Relaxed structures: Fm-3m SrCl2(111) on Fm-3m Li2O(111)

3 cells of SrCl2(111) on 7 of Li2O(111), with [1-21] along [2-31]; the film is strained by +0.1% and +0.1% in the plane and +0.0% along its normal. The learned potential PET-MAD placed the film on the substrate, for up to three pairs of terminations. DFT then relaxed up to 6 Å on each side of the interface, with the rest of the substrate held and the rest of the film rigid, and the same atoms of each slab alone.

The interface (30 Cl, 98 Li, 49 O and 15 Sr atoms), relaxed in r2SCAN+rVV10:
192
Lattice="-1.6139 8.3859 0 -6.4555 -5.5906 0 0 0 51.2" pbc="T T F"
Li -6.454 -3.729 6.78
Li -4.84 -0.934 6.78
Li -1.612 -0.934 6.78
Li -6.454 1.861 6.78
Li -3.226 1.861 6.78
Li -4.84 4.656 6.78
Li -1.612 4.656 6.78
O -4.839 -2.797 7.407
O -6.453 -0.001 7.407
O -3.225 -0.001 7.407
O -8.067 2.794 7.407
O -4.839 2.794 7.407
O -1.611 2.794 7.407
O -3.225 5.589 7.407
Li -6.451 -1.863 8.066
Li -3.223 -1.863 8.066
Li -4.837 0.932 8.066
Li -1.61 0.932 8.066
Li -6.451 3.727 8.066
Li -3.223 3.727 8.066
Li -1.61 6.522 8.066
Li -4.841 -2.798 9.377
Li -6.455 -0.002 9.377
Li -3.227 -0.002 9.377
Li -4.841 2.793 9.377
Li -1.613 2.793 9.377
Li -3.227 5.588 9.377
Li -1.613 8.383 9.377
O -6.451 -1.864 10.034
O -3.223 -1.864 10.034
O -4.837 0.931 10.034
O -1.609 0.931 10.034
O -6.451 3.726 10.034
O -3.223 3.726 10.034
O -1.609 6.522 10.034
Li -6.454 -3.729 10.681
Li -4.84 -0.934 10.681
Li -1.613 -0.934 10.681
Li -6.454 1.862 10.681
Li -3.227 1.862 10.681
Li -4.84 4.657 10.681
Li -1.613 4.657 10.681
Li -6.455 -1.863 11.986
Li -3.228 -1.863 11.986
Li -4.842 0.932 11.986
Li -1.614 0.932 11.986
Li -6.455 3.727 11.986
Li -3.228 3.727 11.986
Li -1.614 6.522 11.986
O -6.455 -3.727 12.645
O -4.842 -0.932 12.645
O -1.614 -0.932 12.645
O -6.455 1.863 12.645
O -3.228 1.863 12.645
O -4.842 4.659 12.645
O -1.614 4.659 12.645
Li -4.842 -2.795 13.304
Li -6.455 0 13.304
Li -3.228 0 13.304
Li 0 0 13.304
Li -4.842 2.795 13.304
Li -1.614 2.795 13.304
Li -3.228 5.591 13.304
Li -6.455 -3.727 14.622
Li -4.842 -0.932 14.622
Li -1.614 -0.932 14.622
Li -6.455 1.863 14.622
Li -3.228 1.863 14.622
Li -4.842 4.659 14.622
Li -1.614 4.659 14.622
O -4.842 -2.795 15.281
O -6.455 0 15.281
O -3.228 0 15.281
O 0 0 15.281
O -4.842 2.795 15.281
O -1.614 2.795 15.281
O -3.228 5.591 15.281
Li -6.455 -1.863 15.94
Li -3.228 -1.863 15.94
Li -4.842 0.932 15.94
Li -1.614 0.932 15.94
Li -6.455 3.727 15.94
Li -3.228 3.727 15.94
Li -1.614 6.522 15.94
Li -4.842 -2.795 17.257
Li -6.455 0 17.257
Li -3.228 0 17.257
Li 0 0 17.257
Li -4.842 2.795 17.257
Li -1.614 2.795 17.257
Li -3.228 5.591 17.257
O -6.455 -1.863 17.916
O -3.228 -1.863 17.916
O -4.842 0.932 17.916
O -1.614 0.932 17.916
O -6.455 3.727 17.916
O -3.228 3.727 17.916
O -1.614 6.522 17.916
Li -6.455 -3.727 18.575
Li -4.842 -0.932 18.575
Li -1.614 -0.932 18.575
Li -6.455 1.863 18.575
Li -3.228 1.863 18.575
Li -4.842 4.659 18.575
Li -1.614 4.659 18.575
Li -6.45 -1.86 19.89
Li -3.229 -1.87 19.889
Li -4.844 0.936 19.886
Li -1.616 0.93 19.886
Li -6.461 3.731 19.89
Li -3.225 3.727 19.887
Li -1.615 6.523 19.892
O -3.229 1.865 20.519
O -6.447 -3.73 20.551
O -4.85 -0.936 20.551
O -1.613 -0.939 20.553
O -6.463 1.866 20.555
O -4.842 4.668 20.554
O -1.609 4.666 20.555
Li -4.841 -2.796 21.213
Li -6.447 0.008 21.211
Li -3.239 -0.012 21.188
Li -0.012 0.006 21.21
Li -4.849 2.813 21.192
Li -1.596 2.794 21.189
Li -3.229 5.578 21.211
Li -3.227 1.867 22.447
Li -6.436 -3.723 22.55
Li -1.628 -0.953 22.525
Li -4.85 -0.949 22.548
Li -6.469 1.887 22.53
Li -1.592 4.659 22.528
Li -4.855 4.674 22.558
O -3.243 0.015 23.124
O -4.823 2.803 23.138
O -1.617 2.777 23.13
O -4.844 -2.793 23.242
O -6.447 0.015 23.233
O -0.019 0.003 23.225
O -3.224 5.579 23.235
Li -1.662 0.929 23.722
Li -4.816 0.973 23.724
Li -3.199 3.687 23.738
Li -1.617 6.525 23.849
Li -6.497 -1.876 23.885
Li -3.226 -1.813 23.884
Li -6.428 3.702 23.892
Cl -2.754 -0.891 26.322
Cl -5.987 2.859 26.331
Cl -1.125 3.779 26.321
Sr -5.452 0.041 27.333
Sr -0.586 0.979 27.348
Sr -3.83 4.727 27.332
Cl -4.905 -2.74 28.339
Cl -3.29 1.918 28.315
Cl -1.673 6.572 28.33
Cl -5.445 0.057 30.321
Cl -0.603 0.985 30.328
Cl -3.828 4.713 30.32
Sr -4.906 -2.741 31.314
Sr -3.292 1.918 31.314
Sr -1.678 6.577 31.314
Cl -2.754 -0.877 32.319
Cl -5.982 2.85 32.319
Cl -1.14 3.782 32.319
Cl -4.906 -2.741 34.328
Cl -3.292 1.918 34.328
Cl -1.678 6.577 34.328
Sr -2.754 -0.877 35.333
Sr -5.982 2.85 35.333
Sr -1.14 3.782 35.333
Cl -5.444 0.055 36.337
Cl -0.603 0.986 36.337
Cl -3.83 4.713 36.337
Cl -2.754 -0.877 38.347
Cl -5.982 2.85 38.347
Cl -1.14 3.782 38.347
Sr -5.444 0.055 39.352
Sr -0.603 0.986 39.352
Sr -3.83 4.713 39.352
Cl -4.905 -2.739 40.347
Cl -3.291 1.92 40.347
Cl -1.677 6.579 40.347
Cl -5.444 0.054 42.346
Cl -0.603 0.986 42.346
Cl -3.831 4.713 42.346
Sr -4.903 -2.739 43.341
Sr -3.289 1.92 43.341
Sr -1.675 6.579 43.341
Cl -2.756 -0.879 44.441
Cl -5.983 2.848 44.441
Cl -1.142 3.78 44.441

The strained slab of Fm-3m SrCl2(111) alone (30 Cl and 15 Sr atoms), relaxed in r2SCAN+rVV10:
45
Lattice="-1.6139 8.3859 0 -6.4555 -5.5906 0 0 0 32" pbc="T T F"
Cl -2.759 -0.876 6.893
Cl -5.986 2.851 6.893
Cl -1.145 3.783 6.893
Sr -5.449 0.056 7.992
Sr -0.608 0.988 7.992
Sr -3.836 4.715 7.992
Cl -4.911 -2.739 8.986
Cl -3.297 1.92 8.986
Cl -1.683 6.578 8.986
Cl -5.448 0.057 10.985
Cl -0.606 0.989 10.985
Cl -3.834 4.716 10.985
Sr -4.91 -2.738 11.98
Sr -3.296 1.921 11.98
Sr -1.682 6.58 11.98
Cl -2.758 -0.874 12.985
Cl -5.986 2.853 12.985
Cl -1.144 3.785 12.985
Cl -4.91 -2.738 14.994
Cl -3.296 1.921 14.994
Cl -1.682 6.58 14.994
Sr -2.758 -0.874 15.999
Sr -5.986 2.853 15.999
Sr -1.144 3.785 15.999
Cl -5.448 0.057 17.004
Cl -0.606 0.989 17.004
Cl -3.834 4.716 17.004
Cl -2.758 -0.874 19.013
Cl -5.986 2.853 19.013
Cl -1.144 3.785 19.013
Sr -5.448 0.057 20.018
Sr -0.606 0.989 20.018
Sr -3.834 4.716 20.018
Cl -4.908 -2.736 21.014
Cl -3.294 1.923 21.014
Cl -1.68 6.582 21.014
Cl -5.448 0.057 23.012
Cl -0.606 0.989 23.012
Cl -3.834 4.716 23.012
Sr -4.906 -2.736 24.007
Sr -3.292 1.923 24.007
Sr -1.678 6.582 24.007
Cl -2.759 -0.876 25.107
Cl -5.987 2.851 25.107
Cl -1.145 3.783 25.107
